Relaxed point defects in Ag2CuPO4 (P1)

Each is one defect in a periodic cell, named by the atoms that it adds and removes. Nearby atoms may have rearranged, and its site needn't be the most stable one. Unless it was free, the lattice is the bulk crystal's, which may come from another functional.

N in place of one O atom (Ag16Cu8NO31P8, charge -1), loosely relaxed in r2SCAN:
64
Lattice="9.8857 0.0008 -0.0647 -1.211 -5.6111 8.4261 -4.6659 -4.2272 -8.3201" pbc="T T T"
Ag 2.542 -4.101 -6.459
Ag -2.461 -4.213 -6.32
O 3.802 -5.705 -5.384
O 5.518 -3.101 -5.371
O -1.127 -5.853 -5.27
O 0.55 -3.235 -5.328
Ag 2.568 -2.159 -4.247
Cu 4.428 -3.975 -4.087
Cu -0.533 -4.046 -4.011
O 1.054 -5.331 -3.087
O -3.879 -5.203 -3.066
O 3.238 -4.109 -2.622
O -1.66 -4.104 -2.505
Ag 4.449 -6.898 -2.258
Ag -0.052 -2.013 -2.248
Ag 4.88 -2.046 -2.236
Ag -0.557 -6.909 -2.132
P 1.98 -4.735 -2.006
P -2.953 -4.709 -1.944
O 0.857 -8.611 -1.256
O 1.215 -3.704 -1.171
O 7.847 -1.055 -1.181
O -4.154 -8.638 -1.129
O -2.47 -5.936 -1.089
O 2.508 -5.893 -1.089
O 6.194 -3.703 -1.119
O 2.945 -1.048 -1.15
Cu 1.366 -6.791 0.121
Ag 4.481 -4.926 0.066
Cu 1.827 -1.933 0.114
Cu 6.747 -1.879 0.118
Cu -3.566 -6.798 0.183
Ag -0.427 -4.887 0.169
O 2.939 -8.093 1.009
O 8.272 -3.113 1.019
O -2.12 -8.252 1.097
O 3.361 -3.198 1.081
O 0.158 -7.225 1.484
O 0.539 -1.857 1.491
O 5.14 -6.949 1.57
O 5.546 -1.995 1.569
Ag 6.839 -4.804 1.966
P 3.839 -7.539 2.127
P -1.142 -7.694 2.151
P -0.654 -2.553 2.182
P 4.287 -2.638 2.167
Ag 1.475 -5.037 2.405
O 3.083 -6.493 2.95
O -1.802 -6.583 2.967
O 4.827 -3.818 3.059
N -0.099 -3.745 3.121
Ag 6.832 -2.816 4.147
Ag -3.519 -7.756 4.185
Ag 1.753 -2.839 4.174
Cu -1.187 -4.591 4.343
Cu 3.723 -4.631 4.358
O 5.244 -6.075 5.209
O 0.359 -6.018 5.255
O 7.525 -5.048 5.665
O 2.58 -4.891 5.825
P 6.201 -5.51 6.28
P 1.267 -5.467 6.374
Ag -1.21 -5.633 8.343
Ag 3.789 -5.609 8.277

N in place of one O atom (Ag16Cu8NO31P8, charge +1, atomic moments summing to 2 μB), loosely relaxed in r2SCAN:
64
Lattice="9.8857 0.0008 -0.0647 -1.211 -5.6111 8.4261 -4.6659 -4.2272 -8.3201" pbc="T T T"
Ag 2.575 -4.197 -6.364
Ag -2.474 -4.146 -6.33
O 3.805 -5.867 -5.266
O -1.048 -5.785 -5.342
O 0.657 -3.176 -5.334
O 5.56 -3.079 -5.329
Ag -2.749 -7.01 -4.152
Ag 2.641 -2.141 -4.188
Cu 4.459 -3.992 -4.061
Ag -2.219 -2.139 -4.121
Cu -0.45 -4.085 -4.045
O 0.984 -5.297 -3.102
O -3.967 -5.36 -3.037
O -1.828 -4.044 -2.691
O 3.201 -4.138 -2.636
Ag 4.904 -1.992 -2.254
Ag -0.55 -6.952 -2.183
Ag 4.346 -6.939 -2.135
Ag -0.041 -2.031 -2.091
P -3.015 -4.743 -1.993
P 1.943 -4.749 -2.015
O 6.134 -3.721 -1.177
O 2.925 -0.985 -1.15
O 7.967 -0.94 -1.236
O -4.156 -8.58 -1.145
O 0.76 -8.614 -1.125
O -2.419 -5.89 -1.102
O 2.427 -5.944 -1.119
O 1.201 -3.724 -1.141
Ag 5.001 -0.067 -0.068
Ag 4.02 -9.791 0.038
Ag 4.481 -4.931 0.035
Cu 6.877 -1.899 0.032
Cu -3.547 -6.869 0.127
Ag -0.47 -4.924 0.065
Cu 1.818 -1.856 0.136
Cu 1.326 -6.864 0.155
O -2.058 -8.227 1.099
O 2.819 -8.142 1.139
O 3.357 -3.166 1.055
O -1.592 -3.231 1.165
O 5.583 -1.991 1.446
O 5.021 -6.94 1.458
O 0.072 -6.915 1.586
O 0.583 -1.986 1.584
Ag 6.769 -4.987 2.041
Ag 1.819 -4.794 1.983
P 4.341 -2.599 2.104
P -1.141 -7.642 2.19
P 3.804 -7.54 2.171
P -0.645 -2.64 2.237
O 3.085 -6.483 3.022
O 4.856 -3.786 2.997
N -2.01 -6.625 3.13
O -0.09 -3.78 3.161
Cu -1.113 -5.249 4.026
Ag 6.84 -2.898 4.195
Cu 3.745 -4.674 4.276
O 5.253 -5.983 5.241
O 0.293 -6.013 5.281
O 7.406 -4.678 5.634
O 2.517 -4.853 5.717
P 6.201 -5.373 6.3
P 1.247 -5.419 6.353

N in place of one O atom (Ag16Cu8NO31P8, atomic moments summing to 1 μB), loosely relaxed in r2SCAN:
64
Lattice="9.8857 0.0008 -0.0647 -1.211 -5.6111 8.4261 -4.6659 -4.2272 -8.3201" pbc="T T T"
Ag 2.531 -4.106 -6.403
Ag -2.449 -4.192 -6.286
O 3.819 -5.739 -5.376
O 5.528 -3.108 -5.37
O -1.111 -5.847 -5.287
O 0.583 -3.185 -5.333
Ag 2.571 -2.158 -4.197
Ag -2.327 -2.148 -4.183
Cu 4.433 -3.985 -4.085
Cu -0.507 -4.045 -4.031
O 1.033 -5.338 -3.08
O -3.897 -5.241 -3.056
O -1.685 -4.099 -2.554
O 3.215 -4.107 -2.633
Ag 4.459 -6.917 -2.241
Ag -0.048 -2.04 -2.229
Ag 4.891 -2.044 -2.245
Ag -0.56 -6.919 -2.15
P 1.974 -4.753 -2.004
P -2.956 -4.715 -1.956
O 0.786 -8.646 -1.175
O 2.978 -1.025 -1.159
O 7.906 -1.019 -1.213
O -4.176 -8.655 -1.087
O -2.452 -5.921 -1.083
O 2.515 -5.923 -1.11
O 1.217 -3.731 -1.142
O 6.189 -3.698 -1.141
Cu 1.363 -6.856 0.085
Ag 4.472 -4.934 0.053
Cu 1.886 -1.962 0.118
Cu 6.804 -1.903 0.09
Cu -3.565 -6.809 0.166
Ag -0.421 -4.913 0.169
O 2.881 -8.13 1.046
O 3.402 -3.141 1.022
O 8.268 -3.121 1.005
O -2.143 -8.241 1.129
O 0.078 -7.09 1.46
O 5.089 -6.955 1.519
O 0.53 -1.845 1.453
O 5.577 -1.952 1.558
Ag 6.803 -4.824 1.953
P 3.821 -7.558 2.126
P 4.312 -2.616 2.141
P -1.164 -7.65 2.165
P -0.648 -2.562 2.159
Ag 1.486 -5.086 2.449
O -1.851 -6.574 3.013
O 3.081 -6.513 2.969
O 4.828 -3.817 3.014
N -0.081 -3.774 3.073
Ag 1.752 -2.814 4.123
Ag 6.835 -2.801 4.132
Cu 3.716 -4.655 4.32
Cu -1.175 -4.629 4.302
O 5.22 -6.045 5.234
O 0.314 -6.026 5.291
O 7.436 -4.867 5.64
O 2.516 -4.823 5.777
P 6.186 -5.465 6.291
P 1.253 -5.451 6.376
Ag 3.771 -5.635 8.334
Ag -1.182 -5.629 8.364

One Cu vacancy (Ag20Cu9O40P10, net moment 1 μB), relaxed in r2SCAN:
79
Lattice="-1.211 -5.6111 8.4261 7.0857 -7.0318 -4.1878 -8.2945 23.902 8.2697" pbc="T T T"
O 5.934 -5.269 -3.099
O 2.885 -1.089 -1.156
Ag 4.425 -4.944 0.036
Cu 1.775 -1.861 0.15
O 3.326 -3.184 1.101
O 5.139 -6.944 1.523
O 0.973 3.111 1.5
O 1.583 7.814 1.51
O 0.593 -2.03 1.582
Ag 2.22 0.266 1.765
P 0.304 7.181 2.081
P 3.895 -7.586 2.155
P -0.209 2.403 2.15
O 0.016 13.126 2.938
O 4.421 -8.768 3.047
O 3.153 -6.554 3.024
O 3.521 -1.494 2.968
O 0.365 1.219 3.026
O 0.797 5.994 2.985
O -0.435 8.218 2.953
O -1.037 3.348 3.056
Ag -2.167 6.944 4.083
Ag 5.857 -12.563 4.215
Ag 1.872 -2.789 4.23
Cu 0.217 10.051 4.233
Ag -1.638 11.914 4.171
Cu 3.688 -4.654 4.316
Cu -0.722 0.272 4.276
Cu -0.318 5.119 4.256
O 1.161 3.79 5.242
O -3.135 8.647 5.211
O -2.821 13.627 5.224
O 0.77 -1.045 5.253
O 2.469 -5.028 5.676
O -1.545 5.038 5.71
O -0.979 9.909 5.7
Ag 0.173 7.098 6.04
Ag 3.692 -7.605 6.113
Ag -4.339 11.893 6.087
Ag -3.829 16.943 6.105
Ag -0.69 -2.739 6.15
Ag -0.429 2.221 6.212
P 1.17 -5.546 6.326
P 1.714 -0.409 6.311
P -2.817 4.461 6.346
P -2.235 9.237 6.292
P -1.864 14.206 6.29
O 0.459 -4.463 7.126
O -5.802 17.957 7.102
O 0.898 0.56 7.2
O -1.689 8.093 7.23
O -3.006 10.264 7.152
O -1.323 13.02 7.178
O -2.588 15.235 7.175
O -2.306 3.314 7.296
Ag -4.705 9.192 8.248
Ag -4.282 13.966 8.295
Ag -0.584 -0.835 8.396
Ag -0.265 4.21 8.402
Cu -2.87 7.127 8.427
Cu -2.436 12.115 8.422
O -5.349 15.753 9.34
O -1.826 1.028 9.396
O -1.467 5.917 9.421
O -4.254 7.409 9.756
O -3.703 11.995 9.824
Ag -6.471 19.056 10.306
Ag -2.51 9.203 10.398
P -4.956 11.4 10.483
Ag -3.211 4.107 10.671
O -4.745 5.543 11.39
O -4.427 10.237 11.399
O -5.666 12.456 11.35
Ag -6.8 16.139 12.445
Cu -5.015 14.24 12.582
Cu -5.52 9.37 12.68
O -8.067 17.752 13.524
O -6.341 14.164 13.969
P -7.568 13.529 14.648

One interstitial H atom (Ag10Cu5HO20P5, net moment 1 μB), relaxed in r2SCAN with the lattice free:
41
Lattice="1.0914 0.1189 -7.8932 -7.2533 2.7439 -3.4823 2.7708 7.5971 4.2785" pbc="T T T"
Ag -4.212 2.613 -8.72
Ag -4.102 5.705 -7.746
Ag -1.883 1.307 -7.62
O 0.256 1.963 -7.205
Cu -2.425 3.873 -7.006
Ag -3.26 10.173 -6.732
O 1.642 3.736 -6.02
P 0.552 2.643 -5.876
O -2.546 7.168 -5.931
O -3.668 3.813 -5.684
P -4.797 2.844 -5.265
O -0.713 3.338 -5.309
P -3.895 7.534 -5.208
Ag -1.028 5.559 -5.138
O -3.925 9.035 -4.902
O 1.1 1.601 -4.847
O -5.868 3.656 -4.526
O 1.823 6.478 -4.46
O -4.187 1.784 -4.29
O -3.861 6.718 -3.875
Ag -1.753 2.319 -3.64
H -3.231 5.179 -3.326
Cu 0.677 5.843 -3.092
Ag -1.499 7.724 -3.13
Cu -5.348 6.531 -2.799
O -2.881 4.482 -2.722
O 2.173 4.357 -2.596
O -2.641 9.716 -2.209
O -2.089 1.05 -1.881
O -0.512 4.897 -1.92
Ag 0.299 2.796 -1.453
P -2.006 5.055 -1.509
O -2.364 6.505 -1.26
Ag 0.304 7.608 -0.958
Ag -4.133 8.034 -0.96
O -2.237 4.099 -0.355
Cu 2.828 7.829 0.228
Cu -2.402 8.207 1.087
O 1.698 6.654 1.166
O -0.789 6.837 1.406
P 0.542 7.144 2.097

Ni in place of one Cu atom (Ag16Cu7NiO32P8, charge +1, atomic moments summing to 2 μB), loosely relaxed in r2SCAN:
64
Lattice="9.8857 0.0008 -0.0647 -1.211 -5.6111 8.4261 -4.6659 -4.2272 -8.3201" pbc="T T T"
Ag 2.511 -4.137 -6.352
Ag -2.435 -4.219 -6.286
O 3.846 -5.814 -5.368
O 0.541 -3.134 -5.366
O 5.586 -3.094 -5.4
O -1.084 -5.857 -5.336
Ag 7.538 -2.15 -4.185
Cu 4.473 -3.988 -4.106
Cu -0.524 -4.009 -4.045
O 1.056 -5.267 -3.114
O -3.926 -5.39 -3.046
O -1.734 -4.177 -2.583
O 3.258 -4.078 -2.647
Ag 4.325 -6.922 -2.281
Ag -0.456 -6.934 -2.206
Ag 4.926 -2.064 -2.193
Ag -0.058 -2.008 -2.226
P -2.971 -4.834 -1.968
P 1.994 -4.693 -2.029
O 1.247 -3.657 -1.178
O 7.896 -1.03 -1.201
O -4.141 -8.557 -1.076
O 0.775 -8.638 -1.115
O -2.429 -6.023 -1.089
O 2.5 -5.874 -1.116
O 6.155 -3.854 -1.113
O 2.966 -0.95 -1.113
Ag 4.518 -4.99 0.014
Ag -0.442 -4.898 -0.005
Ag -0.025 -0.064 0.017
Ag 4.984 -0.039 -0.028
Ni -3.503 -7.112 0.12
Cu 1.369 -6.792 0.127
Cu 1.845 -1.877 0.109
Cu 6.798 -1.899 0.075
O 3.362 -3.232 1.03
O -2.09 -8.11 1.076
O 2.867 -8.137 1.072
O -1.607 -3.227 1.096
O 5.036 -6.889 1.433
O 0.611 -2.059 1.531
O 5.572 -2.053 1.498
O 0.124 -6.957 1.557
Ag 1.777 -4.819 1.979
Ag 6.759 -4.807 2.008
P 3.809 -7.545 2.135
P 4.306 -2.664 2.109
P -1.141 -7.543 2.177
P -0.654 -2.645 2.167
O -1.898 -6.51 3.021
O 3.092 -6.512 3.005
O 4.822 -3.851 3.005
O -0.146 -3.821 3.077
Ag 6.774 -2.795 4.143
Ag 1.393 -7.701 4.243
Ag 1.886 -2.848 4.158
Cu -1.261 -4.675 4.346
Cu 3.724 -4.702 4.31
O 5.222 -6.015 5.257
O 0.289 -5.945 5.334
O 7.434 -4.836 5.727
O 2.523 -4.787 5.777
P 6.168 -5.448 6.34
P 1.266 -5.4 6.387

Ni in place of one Cu atom (Ag16Cu7NiO32P8, charge +3, atomic moments summing to 1.9 μB), loosely relaxed in r2SCAN:
64
Lattice="9.8857 0.0008 -0.0647 -1.211 -5.6111 8.4261 -4.6659 -4.2272 -8.3201" pbc="T T T"
Ag -2.409 -4.21 -6.276
Ag 2.517 -4.136 -6.328
O 0.589 -3.11 -5.374
O 5.592 -3.1 -5.395
O -1.109 -5.878 -5.295
O 3.833 -5.836 -5.329
Ag 2.149 -7.027 -4.157
Ag 2.624 -2.098 -4.155
Cu 4.499 -4.08 -4.129
Cu -0.489 -4.019 -4.062
Ag -2.333 -2.145 -4.118
O 1.036 -5.28 -3.106
O -3.933 -5.385 -3.04
O 3.216 -4.038 -2.69
O -1.75 -4.131 -2.617
Ag -0.464 -6.917 -2.169
Ag 4.36 -6.941 -2.246
Ag 4.918 -2.08 -2.207
Ag -0.071 -2.033 -2.2
P -2.968 -4.806 -1.975
P 1.991 -4.706 -2.033
O 7.91 -1.002 -1.217
O 0.739 -8.648 -1.09
O -2.424 -5.989 -1.089
O 2.529 -5.886 -1.143
O 6.148 -3.82 -1.128
O 1.242 -3.69 -1.148
O 2.994 -0.944 -1.144
O -4.16 -8.585 -1.042
Ag 4.531 -4.987 0.023
Ag -0.418 -4.907 0.022
Ag -0.001 -0.051 0.028
Ag 5.001 -0.035 -0.018
Ni -3.494 -7.116 0.121
Cu 1.398 -6.858 0.099
Cu 1.882 -1.961 0.075
Cu 6.831 -1.965 0.06
O -2.106 -8.121 1.106
O 2.835 -8.15 1.101
O -1.618 -3.202 1.103
O 3.337 -3.244 1.062
O 5.012 -6.885 1.426
O 5.504 -1.966 1.449
O 0.076 -6.877 1.513
O 0.577 -1.973 1.497
Ag 1.797 -4.847 1.998
Ag 6.768 -4.823 1.999
P 3.804 -7.552 2.145
P 4.298 -2.653 2.117
P -1.14 -7.529 2.181
P -0.644 -2.628 2.164
O 3.082 -6.53 3.037
O -0.106 -3.808 3.049
O 4.866 -3.827 2.998
O -1.904 -6.515 3.051
Ag 1.931 -2.842 4.19
Cu 3.774 -4.767 4.291
Cu -1.214 -4.736 4.32
O 5.178 -6.013 5.274
O 0.239 -5.963 5.355
O 7.362 -4.761 5.663
O 2.448 -4.734 5.699
P 6.151 -5.43 6.333
P 1.244 -5.397 6.378

Ni in place of one Cu atom (Ag16Cu7NiO32P8, charge -1), loosely relaxed in r2SCAN:
64
Lattice="9.8857 0.0008 -0.0647 -1.211 -5.6111 8.4261 -4.6659 -4.2272 -8.3201" pbc="T T T"
Ag -2.31 -4.088 -6.517
Ag 2.512 -4.151 -6.394
O -1.181 -5.754 -5.411
O 0.517 -3.197 -5.412
O 3.841 -5.81 -5.348
O 5.437 -3.2 -5.245
Ag -2.355 -2.142 -4.206
Ag -2.815 -7.015 -4.11
Cu -0.541 -4.005 -4.082
Cu 4.315 -4.001 -4.004
O -3.951 -5.297 -3.081
O 0.966 -5.332 -3.129
O -1.681 -4.243 -2.623
O 3.155 -4.167 -2.57
Ag -0.099 -2.046 -2.26
Ag 4.882 -1.985 -2.316
Ag -0.625 -6.939 -2.089
P 1.873 -4.777 -2.009
P -3.008 -4.715 -2.014
Ag 4.406 -6.93 -1.945
O 6.214 -3.579 -1.309
O -4.099 -8.708 -1.15
O 0.751 -8.613 -1.159
O 1.118 -3.744 -1.157
O 2.935 -1.124 -1.214
O 7.881 -0.988 -1.222
O 2.338 -5.974 -1.116
O -2.547 -5.875 -1.053
Cu 6.757 -1.878 0.047
Ag -0.554 -4.979 0.09
Ag 4.491 -4.99 0.129
Cu 1.81 -1.942 0.09
Ni -3.575 -6.733 0.233
Cu 1.354 -6.783 0.256
O -1.832 -7.874 0.952
O 3.37 -3.202 1.036
O 2.917 -8.199 1.074
O -1.555 -3.134 1.059
O 5.348 -7.567 1.494
O 5.533 -1.946 1.497
O 0.65 -1.992 1.586
O 0.355 -6.95 1.843
Ag 6.708 -4.842 1.888
Ag 1.827 -4.798 2.027
P 3.934 -7.702 2.122
P 4.279 -2.573 2.112
P -1.045 -7.503 2.221
P -0.632 -2.6 2.166
O 3.447 -6.422 2.793
O -1.796 -6.511 3.104
O -0.135 -3.801 3.055
O 4.804 -3.684 3.082
Ag 1.537 -7.612 4.028
Ag 6.831 -2.81 4.154
Cu 3.721 -4.625 4.296
Cu -1.225 -4.651 4.357
O 0.312 -6.063 5.212
O 5.29 -5.949 5.181
O 2.561 -4.994 5.711
O 7.474 -4.784 5.754
P 1.256 -5.536 6.315
P 6.184 -5.404 6.312
Ag -1.179 -5.656 8.319
Ag 3.69 -5.598 8.371

Ni in place of one Cu atom (Ag16Cu7NiO32P8, atomic moments summing to 1.1 μB), loosely relaxed in r2SCAN:
64
Lattice="9.8857 0.0008 -0.0647 -1.211 -5.6111 8.4261 -4.6659 -4.2272 -8.3201" pbc="T T T"
Ag 2.537 -4.134 -6.366
Ag -2.406 -4.15 -6.333
O -1.092 -5.843 -5.354
O 3.834 -5.839 -5.376
O 5.523 -3.159 -5.338
O 0.606 -3.11 -5.298
Ag -2.339 -2.151 -4.157
Cu 4.409 -3.99 -4.061
Cu -0.497 -3.99 -4.036
O -3.901 -5.295 -3.133
O 1.024 -5.297 -3.142
O -1.669 -4.197 -2.582
O 3.219 -4.126 -2.616
Ag -0.529 -6.934 -2.183
Ag 4.364 -6.897 -2.226
Ag -0.058 -2 -2.224
Ag 4.88 -2.028 -2.213
P -2.976 -4.767 -2.018
P 1.939 -4.736 -2.033
O 1.196 -3.696 -1.184
O 6.19 -3.723 -1.221
O 7.893 -1.016 -1.193
O -4.111 -8.574 -1.055
O 0.776 -8.629 -1.141
O -2.506 -5.979 -1.131
O 2.424 -5.928 -1.137
O 2.957 -0.983 -1.122
Ag -0.499 -4.954 0.004
Ag 4.468 -4.976 -0.006
Ag -0.001 -0.033 -0.005
Ag 4.989 -0.022 -0.019
Ni -3.648 -6.946 0.079
Cu 1.343 -6.808 0.144
Cu 1.833 -1.884 0.113
Cu 6.791 -1.894 0.076
O 3.379 -3.212 1.012
O -2.034 -8.143 1.12
O 2.905 -8.13 1.08
O -1.593 -3.233 1.08
O 0.62 -2.062 1.545
O 5.591 -2.055 1.521
O 5.16 -7.05 1.578
O 0.167 -6.959 1.608
Ag 6.714 -4.876 1.928
Ag 1.799 -4.834 1.97
P 4.31 -2.654 2.111
P -1.113 -7.552 2.208
P 3.843 -7.584 2.175
P -0.651 -2.658 2.16
O -1.865 -6.504 3.039
O 3.132 -6.513 3.008
O 4.803 -3.844 3.011
O -0.139 -3.833 3.069
Ag 6.786 -2.826 4.135
Ag 1.399 -7.686 4.234
Ag 1.871 -2.83 4.162
Cu 3.71 -4.693 4.31
Cu -1.241 -4.665 4.358
O 5.246 -6.01 5.238
O 0.304 -5.94 5.327
O 7.457 -4.845 5.734
O 2.547 -4.826 5.793
P 6.178 -5.445 6.33
P 1.269 -5.405 6.4

Nb in place of one Cu atom (Ag16Cu7NbO32P8, charge +4), loosely relaxed in r2SCAN:
64
Lattice="9.8857 0.0008 -0.0647 -1.211 -5.6111 8.4261 -4.6659 -4.2272 -8.3201" pbc="T T T"
Ag 2.428 -4.223 -6.348
Ag -2.686 -4.459 -5.774
O 5.497 -3.077 -5.453
O 3.94 -5.781 -5.315
O -0.948 -5.735 -5.236
O 0.321 -2.934 -5.195
Ag 2.125 -6.836 -4.105
Cu 4.382 -4.001 -4.147
Ag 7.499 -2.207 -4.049
Cu -0.573 -3.988 -3.877
O 1.14 -5.038 -3.175
O -3.857 -5.517 -2.906
O 3.391 -4.047 -2.543
Ag 4.968 -2.053 -2.479
Ag -0.298 -6.863 -2.324
O -1.545 -4.594 -2.349
Ag 4.239 -6.78 -2.189
Ag -0.077 -1.95 -2.167
P 2.037 -4.566 -2.017
P -2.97 -4.846 -1.866
O 7.876 -1.008 -1.265
O 0.747 -8.606 -1.194
O 6.247 -3.7 -1.202
O 1.317 -3.508 -1.182
O 2.417 -5.796 -1.103
O 2.962 -1.019 -1.136
O -3.926 -8.553 -0.997
O -2.706 -5.964 -0.685
Ag 5.135 -0.366 -0.29
Ag 4.414 -4.686 -0.073
Ag -0.318 -4.766 -0.016
Cu 1.314 -6.78 0.086
Cu 6.959 -2 0.095
Ag 9.736 -0.184 0.057
Cu 1.864 -1.814 0.175
Nb -3.4 -7.335 0.421
O -1.881 -8.571 0.839
O 2.684 -8.208 1.067
O 3.414 -3.011 1.073
O 4.821 -6.957 1.223
O -1.53 -3.228 1.165
O 0.081 -7.046 1.527
O 0.705 -2.104 1.618
O 5.705 -2 1.588
Ag 1.86 -4.727 1.905
P -1.169 -7.717 1.995
P 3.616 -7.589 2.102
O -2.399 -6.735 2.149
P -0.589 -2.646 2.244
P 4.387 -2.543 2.166
Ag 6.832 -4.592 2.352
O 3.023 -6.483 2.941
O 4.819 -3.795 3.013
O -0.099 -3.826 3.159
Ag 1.299 -7.685 4.188
Ag 1.951 -2.885 4.192
Cu 3.788 -4.667 4.314
Cu -1.215 -4.506 4.47
O 5.372 -5.917 5.11
O 0.275 -5.875 5.355
O 2.601 -4.885 5.759
O 7.544 -4.751 5.831
P 6.219 -5.383 6.295
P 1.348 -5.487 6.352

Nb in place of one Cu atom (Ag16Cu7NbO32P8, charge +2), loosely relaxed in r2SCAN:
64
Lattice="9.8857 0.0008 -0.0647 -1.211 -5.6111 8.4261 -4.6659 -4.2272 -8.3201" pbc="T T T"
Ag -2.74 -4.315 -6.008
Ag 2.349 -4.274 -5.917
O -1.021 -5.645 -5.404
O 0.289 -2.852 -5.422
O 4.011 -5.823 -5.255
O 5.374 -3.142 -5.225
Cu -0.485 -3.933 -4.101
Ag 2.094 -6.912 -4.026
Ag 7.473 -2.253 -4.041
Cu 4.444 -3.992 -3.835
O 1.493 -4.713 -3.46
O -3.73 -5.436 -3.048
O -1.247 -4.902 -2.703
Ag 4.831 -1.945 -2.29
Ag -0.326 -6.95 -2.25
O 3.599 -4.132 -2.158
Ag 4.319 -6.765 -2.107
P -2.668 -4.921 -2.082
P 2.102 -4.557 -2.05
Ag -0.272 -2.091 -2.042
O 6.87 -3.53 -1.641
O 2.165 -5.948 -1.339
O 1.328 -3.538 -1.208
O 0.68 -8.615 -1.135
O 7.841 -0.937 -1.102
O -4.003 -8.419 -1.048
O 2.904 -0.883 -0.984
O -2.445 -5.978 -0.927
Ag 5.189 -0.298 -0.058
Ag -0.337 -4.755 -0.027
Ag 4.721 -4.79 -0.024
Cu 6.542 -2.614 -0.029
Cu 1.277 -6.786 0.123
Cu 1.834 -1.809 0.245
Ag 9.649 -0.257 0.184
Nb -3.575 -7.106 0.354
O -1.688 -8.179 0.536
O 3.496 -3.079 0.999
O -1.456 -3.117 1.108
O 2.496 -8.336 1.306
O 4.746 -7.333 1.347
O 5.69 -1.907 1.544
O 0.051 -6.673 1.634
P -1.186 -7.509 1.843
Ag 1.979 -4.761 1.801
O 0.84 -2.288 1.759
Ag 6.737 -4.507 2.023
O -2.513 -6.676 2.111
P 4.363 -2.502 2.126
P 3.514 -7.707 2.252
P -0.566 -2.692 2.286
O 3.004 -6.498 3.011
O 4.829 -3.65 3.088
O -0.205 -3.945 3.154
Ag 1.907 -2.954 4.105
Ag 1.228 -7.646 4.295
Cu 3.79 -4.677 4.313
Cu -1.301 -4.561 4.491
O 5.291 -5.997 5.239
O 0.166 -5.918 5.494
O 2.511 -4.929 5.718
O 7.422 -4.717 5.824
P 1.266 -5.421 6.423
P 6.169 -5.409 6.379

Nb in place of one Cu atom (Ag16Cu7NbO32P8, charge +3, atomic moments summing to 0.9 μB), loosely relaxed in r2SCAN:
64
Lattice="9.8857 0.0008 -0.0647 -1.211 -5.6111 8.4261 -4.6659 -4.2272 -8.3201" pbc="T T T"
Ag 2.364 -4.269 -6.237
Ag -2.623 -4.312 -6.106
O 5.486 -3.091 -5.361
O 0.281 -2.955 -5.384
O 3.976 -5.776 -5.275
O -0.986 -5.739 -5.342
Ag 2.43 -2.163 -4.202
Ag 2.116 -6.883 -4.058
Ag 7.481 -2.207 -4.113
Cu -0.574 -3.975 -4.023
Cu 4.423 -4.014 -4.034
O 1.218 -4.988 -3.227
O -3.822 -5.501 -2.911
O -1.488 -4.571 -2.48
O 3.44 -4.039 -2.419
Ag 5.023 -2.084 -2.371
Ag -0.325 -6.855 -2.269
Ag 4.285 -6.762 -2.152
Ag -0.125 -2.02 -2.201
P 2.053 -4.58 -1.996
P -2.862 -4.902 -1.876
O 0.757 -8.594 -1.171
O 6.383 -3.763 -1.158
O 1.297 -3.545 -1.157
O 7.912 -0.982 -1.219
O 2.39 -5.843 -1.117
O 2.926 -1.017 -1.112
O -4.017 -8.563 -1.037
O -2.464 -6.053 -0.823
Ag 5.098 -0.344 -0.217
Ag -0.35 -4.783 0.005
Ag 4.593 -4.807 -0.02
Cu 1.302 -6.776 0.146
Cu 6.953 -1.985 0.094
Ag 9.748 -0.163 0.095
Cu 1.843 -1.862 0.17
Nb -3.564 -7.26 0.343
O -1.75 -8.328 0.595
O 3.46 -3.122 1.029
O 2.607 -8.267 1.195
O -1.499 -3.171 1.171
O 4.712 -6.972 1.323
O 0.038 -6.81 1.612
O 5.719 -2.068 1.58
O 0.767 -2.144 1.679
P -1.207 -7.616 1.876
Ag 1.881 -4.752 1.943
O -2.512 -6.751 2.121
P 4.381 -2.589 2.141
P 3.561 -7.62 2.202
Ag 6.839 -4.578 2.276
P -0.564 -2.637 2.276
O 2.941 -6.534 3.058
O 4.813 -3.794 3.055
O -0.111 -3.844 3.171
Ag 1.975 -2.84 4.163
Cu 3.765 -4.672 4.343
Cu -1.228 -4.516 4.472
O 5.354 -5.945 5.167
O 0.239 -5.927 5.361
O 2.555 -4.9 5.764
O 7.527 -4.749 5.826
P 6.216 -5.382 6.324
P 1.304 -5.499 6.357

Ta in place of one Cu atom (Ag16Cu7O32P8Ta, charge +4), loosely relaxed in r2SCAN:
64
Lattice="9.8857 0.0008 -0.0647 -1.211 -5.6111 8.4261 -4.6659 -4.2272 -8.3201" pbc="T T T"
Ag 2.426 -4.229 -6.341
Ag -2.695 -4.473 -5.746
O 5.481 -3.102 -5.457
O 3.923 -5.794 -5.303
O -0.946 -5.726 -5.219
O 0.281 -2.905 -5.167
Ag 2.119 -6.847 -4.071
Cu 4.365 -4 -4.144
Ag 7.502 -2.221 -4.031
Cu -0.576 -4.008 -3.861
O 1.158 -5.012 -3.207
O -3.867 -5.512 -2.932
Ag 4.956 -1.997 -2.557
O 3.399 -4.043 -2.527
O -1.502 -4.749 -2.354
Ag -0.307 -6.881 -2.3
Ag 4.232 -6.761 -2.164
Ag -0.102 -1.964 -2.151
P 2.028 -4.56 -2.026
P -2.959 -4.856 -1.902
O 6.351 -3.61 -1.337
O 7.87 -0.998 -1.256
O 0.731 -8.607 -1.197
O 1.305 -3.504 -1.192
O 2.394 -5.795 -1.115
O 2.952 -1.036 -1.113
O -3.883 -8.55 -0.995
O -2.834 -5.919 -0.654
Ag 5.127 -0.387 -0.299
Ag 4.438 -4.447 -0.232
Ag -0.314 -4.761 -0.001
Cu 1.312 -6.774 0.089
Cu 6.962 -2.002 0.105
Ag 9.727 -0.2 0.069
Cu 1.849 -1.817 0.194
Ta -3.382 -7.35 0.419
O -1.882 -8.575 0.845
O 2.684 -8.212 1.056
O 3.39 -3.013 1.112
O 4.858 -7.027 1.209
O -1.539 -3.238 1.173
O 0.101 -7.079 1.539
O 0.693 -2.109 1.634
O 5.693 -2 1.586
Ag 1.863 -4.739 1.906
P -1.168 -7.717 1.998
P 3.629 -7.607 2.085
O -2.387 -6.713 2.099
P 4.383 -2.538 2.187
P -0.603 -2.655 2.256
Ag 6.827 -4.596 2.403
O 3.065 -6.479 2.914
O 4.823 -3.782 3.036
O -0.111 -3.838 3.165
Ag 1.3 -7.662 4.153
Ag 1.935 -2.918 4.198
Cu 3.792 -4.669 4.319
Cu -1.206 -4.497 4.502
O 5.418 -5.896 5.09
O 0.267 -5.887 5.377
O 2.618 -4.95 5.756
O 7.563 -4.726 5.877
P 6.231 -5.371 6.302
P 1.352 -5.51 6.364
